Relaxed structures: BiOCl on GeI2

In the stack, the two sheets are strained by up to about 3% to share a cell.

The stack (Bi24Cl24Ge11I22O24), relaxed in r2SCAN+rVV10:
105
Lattice="11.3675 0 0 0.393 15.3145 0 0 0 26.2983" pbc="T T F"
I 2.428 0.44 7.018
I 9.699 1.839 7.021
I 5.604 3.231 7.018
I 1.501 4.621 7.019
I 8.77 6.019 7.021
I 4.671 7.408 7.021
I 0.572 8.8 7.021
I 7.84 10.197 7.022
I 3.744 11.581 7.02
I 11.014 12.976 7.022
I 6.922 14.37 7.021
Ge 7.267 1.393 8.748
Ge 3.166 2.789 8.744
Ge 10.444 4.18 8.743
Ge 6.348 5.562 8.748
Ge 2.247 6.969 8.747
Ge 11.366 -0.001 8.751
Ge 9.519 8.343 8.753
Ge 5.417 9.75 8.752
Ge 1.318 11.134 8.751
Ge 8.59 12.526 8.753
Ge 4.486 13.925 8.751
I 0.756 2.347 10.438
I 4.853 0.932 10.474
I 8.014 3.739 10.48
I 3.908 5.106 10.453
I 11.171 6.53 10.454
I 7.08 7.906 10.494
I 2.978 9.292 10.476
I 10.256 10.7 10.491
I 6.164 12.078 10.502
I 2.078 13.474 10.473
I 9.344 14.878 10.489
Cl 7.934 2.07 13.949
Cl 8.038 5.911 13.941
Cl 0.56 9.735 13.943
Cl 8.134 9.744 13.942
Cl 4.44 13.572 13.939
Cl 0.346 2.075 13.995
Cl 4.137 2.099 13.959
Cl 0.467 5.896 13.979
Cl 4.25 5.928 13.979
Cl 4.356 9.746 13.957
Cl 0.638 13.57 13.957
Cl 8.224 13.56 13.95
Bi 6.191 7.83 15.349
Bi 6.289 11.657 15.346
Bi 10.076 11.657 15.349
Bi 2.206 0.169 15.355
Bi 5.995 0.169 15.351
Bi 9.782 0.17 15.351
Bi 2.304 4 15.357
Bi 6.093 4 15.354
Bi 9.879 4 15.356
Bi 2.401 7.831 15.354
Bi 9.977 7.831 15.353
Bi 2.5 11.657 15.353
O 0.31 0.169 16.646
O 4.099 0.171 16.644
O 7.886 0.17 16.645
O 2.255 2.084 16.63
O 6.043 2.085 16.626
O 9.83 2.084 16.63
O 0.408 3.999 16.647
O 4.199 4 16.646
O 7.986 3.999 16.645
O 2.353 5.914 16.63
O 6.143 5.914 16.628
O 9.929 5.914 16.627
O 0.506 7.829 16.645
O 4.297 7.83 16.646
O 8.087 7.828 16.644
O 2.451 9.743 16.627
O 6.241 9.743 16.628
O 10.029 9.741 16.626
O 0.605 11.656 16.643
O 4.393 11.657 16.643
O 8.183 11.656 16.644
O 2.549 13.57 16.627
O 6.337 13.571 16.626
O 10.125 13.569 16.628
Bi 0.358 2.085 17.919
Bi 4.148 2.086 17.92
Bi 7.938 2.085 17.92
Bi 0.457 5.914 17.919
Bi 4.247 5.915 17.919
Bi 8.035 5.915 17.92
Bi 0.555 9.744 17.92
Bi 4.346 9.743 17.919
Bi 8.133 9.744 17.919
Bi 0.653 13.572 17.919
Bi 4.444 13.571 17.92
Bi 8.232 13.571 17.919
Cl 2.207 0.167 19.326
Cl 5.995 0.168 19.326
Cl 9.784 0.167 19.326
Cl 2.305 3.996 19.326
Cl 6.094 3.996 19.326
Cl 9.883 3.996 19.326
Cl 2.403 7.825 19.326
Cl 6.192 7.825 19.326
Cl 9.981 7.825 19.326
Cl 2.501 11.654 19.326
Cl 6.29 11.654 19.326
Cl 10.08 11.653 19.326
